Relaxed crystal structures

Gd4N2Se2S (C2/m), relaxed in r2SCAN+rVV10:
{"group": "C2/m", "cell": {"a": 13.314, "b": 3.937, "c": 10.233, "beta": 130.7}, "sites": [["Gd", "4i", 0.247, 0, 0.3591], ["Gd", "4i", 0.4404, 0, 0.1397], ["N", "4i", 0.3505, 0, 0.6418], ["Se", "4i", 0.1589, 0, 0.7671], ["S", "2a", 0, 0, 0]]}

LaZnNS (P63mc), relaxed in r2SCAN+rVV10:
{"group": "P6_3mc", "cell": {"a": 3.938, "c": 11.442}, "sites": [["La", "2b", "1/3", "2/3", 0.2597], ["Zn", "2a", 0, 0, 0.4835], ["N", "2a", 0, 0, 0.3171], ["S", "2b", "1/3", "2/3", 0.562]]}

LaTaN2S (P3m1), relaxed in r2SCAN+rVV10:
{"group": "P3m1", "cell": {"a": 3.75, "c": 6.601}, "sites": [["S", "1a", 0, 0, 0], ["Ta", "1b", "1/3", "2/3", 0.2597], ["N", "1b", "1/3", "2/3", 0.5484], ["N", "1c", "2/3", "1/3", 0.2935], ["La", "1c", "2/3", "1/3", 0.6778]]}

PNS (Cc), relaxed in r2SCAN+rVV10:
{"group": "Cc", "cell": {"a": 7.045, "b": 7.402, "c": 4.941, "beta": 129.51}, "sites": [["P", "4a", 0, 0.0991, 0], ["N", "4a", 0.9365, 0.0681, 0.2517], ["S", "4a", 0.3803, 0.1473, 0.2594]]}

Ba2CuNS (I4mm), relaxed in r2SCAN+rVV10:
{"group": "I4mm", "cell": {"a": 4.345, "c": 13.727}, "sites": [["Cu", "2a", 0, 0, 0], ["N", "2a", 0, 0, 0.1303], ["Ba", "2a", 0, 0, 0.3119], ["Ba", "2a", 0, 0, 0.6127], ["S", "2a", 0, 0, 0.8426]]}

LaZnNS (R3m), relaxed in r2SCAN+rVV10:
{"group": "R3m", "cell": {"a": 4.037, "c": 19.843}, "sites": [["La", "3a", 0, 0, 0], ["N", "3a", 0, 0, 0.3775], ["Zn", "3a", 0, 0, 0.468], ["S", "3a", 0, 0, 0.5745]]}

LaCoNS (P63mc), relaxed in r2SCAN+rVV10:
{"group": "P6_3mc", "cell": {"a": 3.96, "c": 10.632}, "sites": [["La", "2b", "1/3", "2/3", 0.26], ["Co", "2a", 0, 0, 0.4951], ["N", "2a", 0, 0, 0.3229], ["S", "2b", "1/3", "2/3", 0.5591]]}

LaZnNS (P3m1), relaxed in r2SCAN+rVV10:
{"group": "P3m1", "cell": {"a": 3.881, "c": 5.93}, "sites": [["La", "1b", "1/3", "2/3", 0], ["N", "1a", 0, 0, 0.1323], ["Zn", "1a", 0, 0, 0.4548], ["S", "1c", "2/3", "1/3", 0.6238]]}

AcZnNS (P63mc), relaxed in r2SCAN+rVV10:
{"group": "P6_3mc", "cell": {"a": 4.058, "c": 11.631}, "sites": [["Ac", "2b", "1/3", "2/3", 0.26], ["Zn", "2a", 0, 0, 0.4848], ["N", "2a", 0, 0, 0.3223], ["S", "2b", "1/3", "2/3", 0.5605]]}

BeScNS (P63mc), relaxed in r2SCAN+rVV10:
{"group": "P6_3mc", "cell": {"a": 3.431, "c": 10.424}, "sites": [["Sc", "2b", "1/3", "2/3", 0.26], ["Be", "2a", 0, 0, 0.4745], ["N", "2a", 0, 0, 0.3213], ["S", "2b", "1/3", "2/3", 0.5617]]}

YBeNS (P63mc), relaxed in r2SCAN+rVV10:
{"group": "P6_3mc", "cell": {"a": 3.65, "c": 10.569}, "sites": [["Y", "2b", "1/3", "2/3", 0.26], ["Be", "2a", 0, 0, 0.4743], ["N", "2a", 0, 0, 0.326], ["S", "2b", "1/3", "2/3", 0.5576]]}

LaZnNS (R3m), relaxed in r2SCAN+rVV10:
{"group": "R3m", "cell": {"a": 3.902, "c": 17.76}, "sites": [["La", "3a", 0, 0, 0], ["N", "3a", 0, 0, 0.7051], ["Zn", "3a", 0, 0, 0.8121], ["S", "3a", 0, 0, 0.2004]]}

GeMoN2S (P3m1), relaxed in r2SCAN+rVV10:
{"group": "P3m1", "cell": {"a": 3.038, "c": 8.306}, "sites": [["S", "1a", 0, 0, 0], ["Mo", "1b", "1/3", "2/3", 0.1925], ["N", "1a", 0, 0, 0.3365], ["Ge", "1a", 0, 0, 0.5608], ["N", "1b", "1/3", "2/3", 0.631]]}

SnMoN2S (P3m1), relaxed in r2SCAN:
{"group": "P3m1", "cell": {"a": 3.201, "c": 8.762}, "sites": [["S", "1a", 0, 0, 0], ["Mo", "1b", "1/3", "2/3", 0.1774], ["N", "1a", 0, 0, 0.3084], ["Sn", "1a", 0, 0, 0.5464], ["N", "1b", "1/3", "2/3", 0.635]]}

LaZnNS (R3m), relaxed in HSE06:
{"group": "R3m", "cell": {"a": 3.91, "c": 17.934}, "sites": [["La", "3a", 0, 0, 0], ["N", "3a", 0, 0, 0.7048], ["Zn", "3a", 0, 0, 0.8116], ["S", "3a", 0, 0, 0.201]]}

LaZnNS (P63mc), relaxed in HSE06:
{"group": "P6_3mc", "cell": {"a": 3.941, "c": 11.593}, "sites": [["La", "2b", "1/3", "2/3", 0.2597], ["Zn", "2a", 0, 0, 0.482], ["N", "2a", 0, 0, 0.3166], ["S", "2b", "1/3", "2/3", 0.5627]]}

LaZnNS (Cmc21), relaxed in r2SCAN+rVV10:
{"group": "Cmc2_1", "cell": {"a": 3.719, "b": 12.537, "c": 5.945}, "sites": [["La", "4a", 0, 0.0987, 0], ["Zn", "4a", 0, 0.3975, 0.0095], ["N", "4a", 0, 0.4853, 0.2838], ["S", "4a", 0, 0.2104, 0.4783]]}

LaZnNS (Cmc21), relaxed in HSE06:
{"group": "Cmc2_1", "cell": {"a": 3.728, "b": 12.626, "c": 5.977}, "sites": [["La", "4a", 0, 0.0995, 0], ["Zn", "4a", 0, 0.3983, 0.0124], ["N", "4a", 0, 0.4819, 0.2922], ["S", "4a", 0, 0.2103, 0.4704]]}
